Relaxed surfaces of GaAs3O9 (Cc)

Miller indices refer to the conventional cell with roughly a = 13.5 Å, b = 6.7 Å, c = 9.6 Å, beta = 126.7°. A slab's termination, or an adsorbate's site, needn't be the most stable one. Unless it was free, the lattice is the bulk crystal's, which may come from another functional.

A (111) slab (18 As, 6 Ga and 54 O atoms), relaxed in r2SCAN with the first 29 atoms held:
78
Lattice="7.5187 0 0 2.262 11.5263 0 0 0 26.8281" pbc="T T F"
O 3.238 8.777 11.382
O 7.891 7.089 11.576
O 5.224 10.946 11.733
O 3.255 4.627 11.849
O 5.331 6.191 12.347
As 7.657 1.852 12.598
O 5.952 1.652 12.82
As 6.808 6.787 12.771
O 7.962 3.517 13.033
As 2.968 8.714 13.092
O 8.942 9.506 13.237
O 0.892 0.712 13.518
O 3.341 1.718 13.512
Ga 3.903 5.49 13.508
O 2.799 7.125 13.488
O 6.509 8.277 13.598
Ga 4.94 11.393 13.634
As 4.814 2.318 13.94
O 5.014 3.947 13.943
O 4.1 9.624 13.866
O 6.821 10.905 13.92
O 7.645 5.985 14.067
As 7.544 9.482 14.284
As 8.355 4.453 14.449
O 2.473 4.605 14.539
O 4.908 6.315 14.979
O 5.54 1.684 15.387
O 4.937 11.523 15.581
O 7.526 3.854 15.738
O 5.821 8.748 6.929
O 5.939 4.328 7.153
O 3.296 2.327 7.374
O 0.712 1.696 8.348
As 5.462 8.841 8.496
As 2.275 2.232 8.625
As 5.942 4.251 8.796
O 3.726 8.633 8.757
O 5.637 10.524 9.028
O 4.495 5.102 9.375
O 8.611 8.68 9.417
O 5.812 2.705 9.462
O 2.046 3.74 9.494
O 7.183 5.168 9.487
Ga 6.91 1.143 9.618
O 6.151 7.768 9.573
Ga 7.87 6.91 9.721
O 2.641 10.963 9.746
O 2.201 6.346 9.804
As 2.567 9.316 9.83
O 3.022 1.473 10.039
As 3.017 4.963 10.228
O 5.428 0.147 10.397
As 6.03 11.501 10.39
O 0.429 1.865 11
O 7.82 9.038 15.845
O 2.323 10.736 16.44
As 4.802 6.44 16.612
O 5.222 8.112 16.832
As 3.849 11.288 16.8
O 3.131 6.256 17.043
As 5.246 1.8 17.114
O 3.657 2.511 17.108
Ga 8.317 10.002 17.388
Ga 7.337 4.403 17.521
O 5.642 5.341 17.531
O 5.257 0.223 17.646
O 1.269 1.274 17.572
O 8.058 6.231 17.746
O 6.333 2.774 17.902
O 2.036 8.626 17.976
O 4.57 10.426 18.115
As 1.996 6.961 18.236
O 1.472 3.815 18.272
As 2.37 2.398 18.384
As 5.397 8.895 18.417
O 7.012 9.283 18.572
O 4.649 7.991 19.527
O 3.018 1.921 19.767

A (010) slab (24 As, 8 Ga and 72 O atoms), relaxed in r2SCAN:
104
Lattice="9.672 0 0 1.5621 10.7669 0 0 0 27.0603" pbc="T T F"
O 2.388 6.81 6.496
O 9.651 2.549 6.564
As 9.224 8.654 6.785
O 8.495 10.228 6.822
O 1.377 1.863 6.922
O 6.396 2.997 7.536
O 10.756 9.023 7.665
As 2.044 7.526 7.887
O 5.449 9.662 7.919
Ga 7.205 10.15 8.093
As 0.497 2.61 8.219
O 8.102 8.327 8.33
O 1.111 4.015 8.796
O 3.507 8.025 8.774
As 5.752 2.506 8.912
O 5.959 6.618 8.939
O 1.149 6.856 9.107
As 4.321 9.455 9.144
O 5.379 0.849 9.153
O 9.324 1.619 9.249
O 4.284 3.388 9.348
As 7.506 6.885 9.296
O 1.772 0.006 9.382
O 8.574 5.636 9.472
Ga 10.404 5.393 10.181
O 6.769 2.735 10.332
Ga 0.118 0.203 10.431
O 5.175 9.264 10.641
O 7.881 0.201 10.846
O 2.604 5.146 10.753
O 7.602 7.858 10.783
O 1.867 9.121 10.848
As 3.687 3.921 10.903
O 2.876 2.402 11.295
O 9.768 4.031 11.398
As 6.98 1.446 11.488
As 6.17 8.241 11.658
O 10.272 6.743 11.804
O 4.941 4.16 11.924
O 0.679 1.016 12.021
O 5.271 6.946 12.134
As 1.292 8.198 12.104
O 5.57 1.092 12.249
As 8.536 3.992 12.499
O 7.444 5.223 12.452
As 2.16 1.505 12.579
O 7.951 2.358 12.604
O 6.816 9.214 12.803
O 3.08 0.23 13.049
O 9.996 9.36 12.961
O 2.671 8.043 13.204
Ga 5.65 5.413 13.263
Ga 4.869 0.029 13.797
O 1.89 2.66 13.856
O 3.861 5.614 14.012
O 9.214 3.977 14.1
O 6.035 3.83 14.258
As 2.941 6.889 14.482
O 8.732 7.741 14.457
As 9.318 9.376 14.561
O 8.225 10.607 14.608
O 6.351 6.475 14.812
O 4.49 1.563 14.926
As 0.511 2.815 14.957
O 1.46 6.399 15.039
O 5.722 9.543 15.136
O 9.491 1.36 15.257
As 5.389 2.857 15.402
As 7.761 6.829 15.572
O 10.549 9.414 15.662
O 3.657 7.786 15.765
O 1.086 3.737 16.213
O 8.662 5.584 16.214
As 4.468 9.304 16.157
O 6.821 2.474 16.277
O 3.385 10.529 16.307
O 4.394 3.881 16.419
Ga 0.899 5.586 16.63
O 7.55 8.118 16.728
Ga 9.623 0.01 16.88
O 7.793 0.253 17.588
O 2.553 5.389 17.679
O 5.065 8.772 17.712
As 6.725 1.502 17.765
O 10.105 7.003 17.811
As 3.54 4.072 17.917
O 6.16 6.233 17.907
O 0.368 1.473 17.953
O 5.178 1.235 18.121
As 6.533 7.89 18.149
O 2.726 2.642 18.286
O 1.892 9.399 18.264
O 7.32 2.943 18.73
As 1.278 7.994 18.841
Ga 6.424 4.767 18.968
O 4.668 4.279 19.141
As 1.263 2.143 19.174
O 9.975 3.64 19.396
O 7.177 8.381 19.525
O 2.158 7.247 20.139
O 7.714 4.844 20.238
As 8.443 3.27 20.275
O 10.432 7.933 20.497
O 1.607 1.427 20.565

A (111) slab (18 As, 6 Ga and 54 O atoms), relaxed in r2SCAN with the first 29 atoms held:
78
Lattice="7.5187 0 0 2.262 11.5263 0 0 0 26.8281" pbc="T T F"
O 3.238 8.777 11.382
O 7.891 7.089 11.576
O 5.224 10.946 11.733
O 3.255 4.627 11.849
O 5.331 6.191 12.347
As 7.657 1.852 12.598
O 5.952 1.652 12.82
As 6.808 6.787 12.771
O 7.962 3.517 13.033
As 2.968 8.714 13.092
O 8.942 9.506 13.237
O 0.892 0.712 13.518
O 3.341 1.718 13.512
Ga 3.903 5.49 13.508
O 2.799 7.125 13.488
O 6.509 8.277 13.598
Ga 4.94 11.393 13.634
As 4.814 2.318 13.94
O 5.014 3.947 13.943
O 4.1 9.624 13.866
O 6.821 10.905 13.92
O 7.645 5.985 14.067
As 7.544 9.482 14.284
As 8.355 4.453 14.449
O 2.473 4.605 14.539
O 4.908 6.315 14.979
O 5.54 1.684 15.387
O 4.937 11.523 15.581
O 7.526 3.854 15.738
O 5.854 8.692 6.951
O 3.309 2.477 7.41
O 0.722 1.696 8.333
As 5.472 8.855 8.495
As 2.28 2.258 8.626
O 3.726 8.642 8.747
As 5.863 4.279 8.761
O 5.631 10.55 9.011
O 7.179 5.257 9.191
O 5.841 2.719 9.399
O 4.464 5.143 9.402
O 8.618 8.726 9.403
O 1.987 3.745 9.54
Ga 6.954 1.1 9.622
Ga 7.835 7.006 9.726
O 6.13 7.838 9.653
O 2.152 6.357 9.788
As 2.59 9.318 9.841
O 2.675 10.965 9.762
O 3.02 1.487 10.036
As 2.946 4.974 10.252
O 5.425 0.176 10.367
As 6.023 11.509 10.389
O 0.402 1.9 10.989
O 7.822 9.022 15.831
O 2.337 10.717 16.418
As 4.727 6.411 16.617
As 3.851 11.276 16.804
O 5.175 8.08 16.88
O 3.049 6.281 16.951
As 5.26 1.778 17.13
O 3.663 2.481 17.11
Ga 8.376 9.94 17.399
Ga 7.303 4.441 17.526
O 5.554 5.286 17.515
O 5.292 0.194 17.629
O 1.266 1.263 17.564
O 8.002 6.229 17.661
O 6.346 2.767 17.896
O 2.03 8.572 17.992
O 4.573 10.42 18.118
O 1.465 3.812 18.226
As 1.936 6.905 18.21
As 2.357 2.405 18.366
As 5.412 8.896 18.431
O 7.024 9.278 18.552
O 4.73 8.055 19.642
O 2.456 6.417 19.698
O 2.994 1.913 19.758

A (110) slab (24 As, 8 Ga and 72 O atoms), relaxed in r2SCAN with the first 36 atoms held:
104
Lattice="8.464 0 0 4.0904 14.4703 0 0 0 25.2564" pbc="T T F"
O 4.787 1.91 10.56
O 6.833 9.146 10.56
O 5.906 6.626 11.166
O 7.951 13.862 11.166
As 4.652 3.402 11.46
As 6.697 10.637 11.46
O 6.214 3.712 11.842
Ga 7.269 5.368 11.833
O 8.259 10.947 11.842
Ga 9.314 12.603 11.833
As 10.114 7.203 11.908
As 12.159 14.438 11.908
O 8.261 1.686 12.002
O 10.306 8.921 12.002
O 8.518 6.871 12.147
O 10.563 14.106 12.147
O 3.482 3.447 12.619
O 8.698 4.275 12.637
O 5.527 10.682 12.619
O 10.743 11.51 12.637
O 2.756 6.573 13.104
O 4.802 13.808 13.104
As 8.598 2.772 13.305
As 10.643 10.008 13.305
O 6.458 5.601 13.592
O 8.504 12.836 13.592
O 3.992 1.144 13.822
O 6.037 8.38 13.822
O 1.443 2.195 14.108
O 3.488 9.43 14.108
O 7.184 2.418 14.253
O 9.23 9.653 14.253
Ga 3.244 2.841 14.488
As 5.934 6.874 14.484
Ga 5.289 10.076 14.488
As 7.979 14.109 14.484
O 6.021 0.116 6.138
O 8.066 7.351 6.138
O 8.4 5.034 7.58
As 8.203 6.849 7.643
O 10.445 12.269 7.58
As 10.248 14.084 7.643
O 3.874 3.446 7.737
O 5.92 10.681 7.737
O 3.464 6.221 8.195
O 5.509 13.456 8.195
O 6.656 7.184 8.53
O 8.701 14.419 8.53
O 8.535 2.436 8.697
As 3.409 4.621 8.717
O 10.581 9.671 8.697
As 5.454 11.856 8.717
O 7.293 0.133 8.755
O 9.339 7.368 8.755
Ga 0.675 0.566 8.967
As 8.719 4.067 8.982
Ga 2.72 7.801 8.967
As 10.764 11.302 8.982
O 1.856 4.358 9.535
O 3.901 11.593 9.535
O 2.395 1.221 9.562
O 4.44 8.456 9.562
As 3.862 0.538 9.951
As 5.907 7.773 9.951
O 7.77 4.838 10.095
O 9.815 12.073 10.095
O 4.262 4.601 10.292
O 6.307 11.836 10.292
O 2.558 6.833 10.617
O 4.603 14.068 10.617
As 2.773 6.085 14.722
As 4.818 13.32 14.722
O 2.445 4.511 15.067
O 4.49 11.746 15.067
O 4.368 6.52 15.238
O 6.413 13.756 15.238
O 4.918 3.548 15.309
O 6.963 10.783 15.309
O 10.089 7.084 15.393
O 12.135 14.319 15.393
As 6.447 3.082 15.66
As 8.492 10.318 15.66
O 6.859 6.97 15.963
O 8.905 14.205 15.963
O 7.548 4.36 16.092
O 9.593 11.595 16.092
O 2.875 1.984 16.357
O 4.92 9.219 16.357
O 6.579 1.955 16.891
O 8.624 9.19 16.891
Ga 7.543 0.402 17.05
Ga 9.589 7.637 17.05
As 7.137 5.729 17.185
As 9.182 12.965 17.185
As 1.649 2.259 17.409
As 3.694 9.494 17.409
O 0.722 0.9 17.77
O 8.595 6.317 17.819
O 2.767 8.135 17.77
O 10.64 13.552 17.819
O 1.367 3.605 18.226
O 5.926 5.348 18.158
O 3.413 10.84 18.226
O 7.971 12.583 18.158

A (133) slab (42 As, 14 Ga and 126 O atoms), relaxed in r2SCAN with the first 104 atoms held:
182
Lattice="11.7462 0 0 3.6204 18.8121 0 0 0 28.4339" pbc="T T F"
O 12.996 13.057 11.648
O 12.21 6.72 11.682
O 10.064 8.827 11.69
As 5.465 18.169 11.74
O 10.299 3.585 11.775
O 7.788 5.155 11.758
O 10.966 11.436 11.775
As 9.599 10.386 11.938
As 12.743 16.641 11.912
O 3.719 4.259 12.041
O 3.888 13.184 12.006
O 5.949 14.878 11.958
Ga 9.759 15.051 11.991
As 6.822 13.488 12.093
O 8.459 13.602 12.121
Ga 4.005 15.139 12.14
O 5.654 2.456 12.158
As 2.632 12.145 12.152
O 7.157 18.097 12.168
O 1.32 0.907 12.304
As 6.523 1.062 12.288
O 11.151 16.421 12.269
O 4.49 17.036 12.433
O 13.223 18.241 12.409
O 5.58 7.544 12.477
O 13.854 15.563 12.469
O 7.928 1.453 13.219
As 12.143 6.566 13.31
O 8.851 10.794 13.346
O 6.34 12.364 13.329
O 10.762 13.928 13.252
O 8.616 16.036 13.261
O 9.518 18.645 13.346
O 0.881 3.275 13.528
As 7.674 5.038 13.482
As 8.151 17.595 13.508
O 10.566 1.58 13.576
Ga 4.691 3.447 13.562
O 2.271 11.468 13.611
As 9.31 0.542 13.723
As 1.754 1.884 13.664
O 3.39 1.999 13.691
Ga 10.683 3.536 13.71
O 2.088 6.494 13.739
O 4.206 9.665 13.728
O 6.083 4.818 13.84
O 11.618 8.116 13.874
As 5.075 8.271 13.858
O 8.786 3.96 14.04
O 11.168 5.432 14.004
O 8.154 6.637 13.979
O 4.132 14.753 14.048
O 5.694 2.325 14.823
O 3.548 4.432 14.831
O 6.48 8.662 14.789
O 1.272 0.761 14.9
O 4.45 7.042 14.916
As 10.695 13.775 14.881
O 7.403 18.003 14.917
As 3.082 5.992 15.079
O 9.118 8.789 15.147
O 11.179 10.484 15.099
Ga 3.243 10.656 15.132
As 6.226 12.247 15.053
As 12.052 9.093 15.234
O 12.57 18.677 15.182
As 7.862 7.751 15.294
O 1.942 9.208 15.262
Ga 9.235 10.745 15.281
O 12.387 13.703 15.31
O 14.504 16.874 15.299
O 4.635 12.027 15.41
O 10.17 15.324 15.445
As 3.627 15.48 15.429
O 6.707 13.846 15.55
O 10.81 3.15 15.618
O 7.338 11.168 15.611
O 9.72 12.641 15.575
O 4.246 9.534 16.393
O 13.846 11.641 16.402
O 5.032 15.871 16.36
As 5.626 2.171 16.451
O 2.335 6.399 16.487
O 11.57 7.97 16.47
O 3.002 14.251 16.487
As 1.158 0.644 16.624
As 13.381 13.2 16.649
O 7.67 15.998 16.717
O 9.731 17.693 16.669
Ga 13.541 17.865 16.703
O 7.501 7.074 16.752
As 10.605 16.302 16.805
O 12.241 16.416 16.832
O 7.318 2.099 16.88
O 9.436 5.271 16.869
As 6.414 14.959 16.864
Ga 7.787 17.954 16.852
O 11.313 0.423 16.981
O 5.102 3.721 17.015
As 10.305 3.877 16.999
O 4.652 1.038 17.145
O 1.638 2.243 17.12
O 9.362 10.359 17.189
O 5.89 18.377 17.181
O 8.084 3.584 7.016
O 1.123 4.753 7.424
O 2.634 9.809 8.48
O 6.818 10.875 8.499
As 8.278 3.625 8.64
As 12.669 5.372 8.879
O 9.965 3.827 9.065
O 7.69 5.25 9.131
O 12.104 6.934 9.061
O 11.951 12.037 9.224
O 7.468 2.403 9.394
O 2.701 5.503 9.583
O 11.385 1.588 10.03
As 2.451 9.505 10.072
As 6.907 10.961 10.094
O 5.492 18.166 10.116
O 12.288 4.284 10.183
As 10.966 3.12 10.33
O 7.257 7.658 10.297
O 13.014 16.674 10.266
O 5.21 6.074 10.368
As 8.171 6.265 10.421
O 9.789 6.573 10.359
Ga 11.293 7.847 10.537
O 3.589 8.309 10.596
O 8.605 10.873 10.61
O 10.653 14.099 10.618
Ga 5.463 8.155 10.718
O 12.646 9.197 10.662
O 6.428 12.555 10.694
As 11.567 12.679 10.653
As 3.84 5.289 10.759
O 6.916 0.321 10.882
O 5.988 9.92 11.048
O 2.993 10.942 10.977
O 11.712 4.326 17.899
O 8.903 0.028 17.994
O 12.53 13.51 18.019
O 10.119 15.142 18.006
O 9.611 2.721 18.093
As 4.293 9.438 18.055
Ga 8.456 6.324 18.166
As 11.539 7.827 18.214
O 5.988 9.009 18.248
As 8.277 1.562 18.272
O 7.277 4.766 18.303
Ga 2.782 6.39 18.306
O 6.032 14.353 18.34
O 4.698 6.001 18.448
As 1.286 3.325 18.543
As 5.621 4.583 18.504
O 7.58 12.031 18.454
O 2.526 4.468 18.582
O 10.017 7.33 18.64
As 8.747 10.864 18.614
O 3.297 8.228 18.673
O 11.802 9.478 18.656
O 12.732 6.85 18.819
O 4.052 10.959 18.78
O 7.427 1.82 19.616
O 7.45 7.053 19.58
O 8.217 9.6 19.637
O 10.082 11.412 19.578
Ga 7.004 13.353 19.607
O 0.931 2.425 19.818
As 6.768 8.572 19.77
Ga 12.819 13.127 19.827
As 10.019 15.063 19.829
O 2.904 13.19 19.991
O 8.605 14.115 20.074
As 11.333 10.289 20.191
O 12.59 11.38 20.382
O 11.356 14.131 20.354
O 9.929 16.575 20.371
As 4.023 11.908 20.502
O 5.561 12.749 20.507
O 5.855 8.927 21.039
O 10.922 9.252 21.333

A (133) slab (42 As, 14 Ga and 126 O atoms), relaxed in r2SCAN with the first 104 atoms held:
182
Lattice="11.7462 0 0 3.6204 18.8121 0 0 0 28.4339" pbc="T T F"
O 12.996 13.057 11.648
O 12.21 6.72 11.682
O 10.064 8.827 11.69
As 5.465 18.169 11.74
O 10.299 3.585 11.775
O 7.788 5.155 11.758
O 10.966 11.436 11.775
As 9.599 10.386 11.938
As 12.743 16.641 11.912
O 3.719 4.259 12.041
O 3.888 13.184 12.006
O 5.949 14.878 11.958
Ga 9.759 15.051 11.991
As 6.822 13.488 12.093
O 8.459 13.602 12.121
Ga 4.005 15.139 12.14
O 5.654 2.456 12.158
As 2.632 12.145 12.152
O 7.157 18.097 12.168
O 1.32 0.907 12.304
As 6.523 1.062 12.288
O 11.151 16.421 12.269
O 4.49 17.036 12.433
O 13.223 18.241 12.409
O 5.58 7.544 12.477
O 13.854 15.563 12.469
O 7.928 1.453 13.219
As 12.143 6.566 13.31
O 8.851 10.794 13.346
O 6.34 12.364 13.329
O 10.762 13.928 13.252
O 8.616 16.036 13.261
O 9.518 18.645 13.346
O 0.881 3.275 13.528
As 7.674 5.038 13.482
As 8.151 17.595 13.508
O 10.566 1.58 13.576
Ga 4.691 3.447 13.562
O 2.271 11.468 13.611
As 9.31 0.542 13.723
As 1.754 1.884 13.664
O 3.39 1.999 13.691
Ga 10.683 3.536 13.71
O 2.088 6.494 13.739
O 4.206 9.665 13.728
O 6.083 4.818 13.84
O 11.618 8.116 13.874
As 5.075 8.271 13.858
O 8.786 3.96 14.04
O 11.168 5.432 14.004
O 8.154 6.637 13.979
O 4.132 14.753 14.048
O 5.694 2.325 14.823
O 3.548 4.432 14.831
O 6.48 8.662 14.789
O 1.272 0.761 14.9
O 4.45 7.042 14.916
As 10.695 13.775 14.881
O 7.403 18.003 14.917
As 3.082 5.992 15.079
O 9.118 8.789 15.147
O 11.179 10.484 15.099
Ga 3.243 10.656 15.132
As 6.226 12.247 15.053
As 12.052 9.093 15.234
O 12.57 18.677 15.182
As 7.862 7.751 15.294
O 1.942 9.208 15.262
Ga 9.235 10.745 15.281
O 12.387 13.703 15.31
O 14.504 16.874 15.299
O 4.635 12.027 15.41
O 10.17 15.324 15.445
As 3.627 15.48 15.429
O 6.707 13.846 15.55
O 10.81 3.15 15.618
O 7.338 11.168 15.611
O 9.72 12.641 15.575
O 4.246 9.534 16.393
O 13.846 11.641 16.402
O 5.032 15.871 16.36
As 5.626 2.171 16.451
O 2.335 6.399 16.487
O 11.57 7.97 16.47
O 3.002 14.251 16.487
As 1.158 0.644 16.624
As 13.381 13.2 16.649
O 7.67 15.998 16.717
O 9.731 17.693 16.669
Ga 13.541 17.865 16.703
O 7.501 7.074 16.752
As 10.605 16.302 16.805
O 12.241 16.416 16.832
O 7.318 2.099 16.88
O 9.436 5.271 16.869
As 6.414 14.959 16.864
Ga 7.787 17.954 16.852
O 11.313 0.423 16.981
O 5.102 3.721 17.015
As 10.305 3.877 16.999
O 4.652 1.038 17.145
O 1.638 2.243 17.12
O 9.362 10.359 17.189
O 5.89 18.377 17.181
O 1.104 4.736 7.43
O 7.589 2.82 7.675
O 2.654 9.801 8.485
O 6.827 10.891 8.493
As 12.656 5.366 8.883
O 9.969 3.684 9.028
As 8.227 3.366 9.056
O 12.101 6.932 9.058
O 7.711 5.095 9.183
O 11.948 12.032 9.227
O 2.687 5.501 9.583
O 11.468 1.562 10.101
As 2.455 9.496 10.076
As 6.912 10.957 10.09
O 5.499 18.163 10.115
O 12.271 4.285 10.188
O 7.241 7.606 10.229
As 10.977 3.087 10.337
O 9.78 6.562 10.325
O 13 16.69 10.263
O 5.198 6.064 10.361
As 8.165 6.222 10.396
O 8.022 2.551 10.5
Ga 11.284 7.839 10.533
O 3.588 8.301 10.609
O 8.609 10.874 10.607
O 10.653 14.1 10.618
Ga 5.467 8.13 10.708
O 12.643 9.191 10.651
O 6.424 12.545 10.7
As 11.567 12.679 10.654
As 3.824 5.29 10.761
O 6.85 0.294 10.87
O 6.005 9.895 11.03
O 2.991 10.938 10.979
O 11.712 4.325 17.899
O 8.904 0.026 17.991
O 12.533 13.511 18.021
O 10.118 15.142 18.008
O 9.613 2.719 18.091
As 4.294 9.432 18.054
Ga 8.441 6.308 18.168
As 11.535 7.815 18.214
O 5.989 9.011 18.248
As 8.278 1.562 18.271
O 7.263 4.77 18.307
Ga 2.793 6.384 18.305
O 6.031 14.352 18.34
O 4.695 6.003 18.428
O 7.588 12.034 18.449
As 1.284 3.322 18.545
As 5.605 4.569 18.53
O 2.524 4.464 18.588
O 10.013 7.319 18.639
As 8.748 10.861 18.616
O 3.289 8.238 18.677
O 11.795 9.469 18.66
O 12.737 6.846 18.816
O 4.06 10.966 18.77
O 7.434 1.809 19.62
O 7.451 7.057 19.588
O 8.213 9.604 19.642
O 10.083 11.407 19.58
Ga 7.006 13.349 19.602
O 0.925 2.417 19.816
As 6.765 8.572 19.772
Ga 12.815 13.113 19.826
As 10.021 15.055 19.829
O 2.903 13.179 19.989
O 8.601 14.119 20.078
As 11.332 10.279 20.192
O 12.592 11.369 20.379
O 11.354 14.121 20.354
O 9.939 16.567 20.38
As 4.028 11.896 20.481
O 5.56 12.744 20.502
O 5.845 8.942 21.033
O 10.918 9.249 21.341
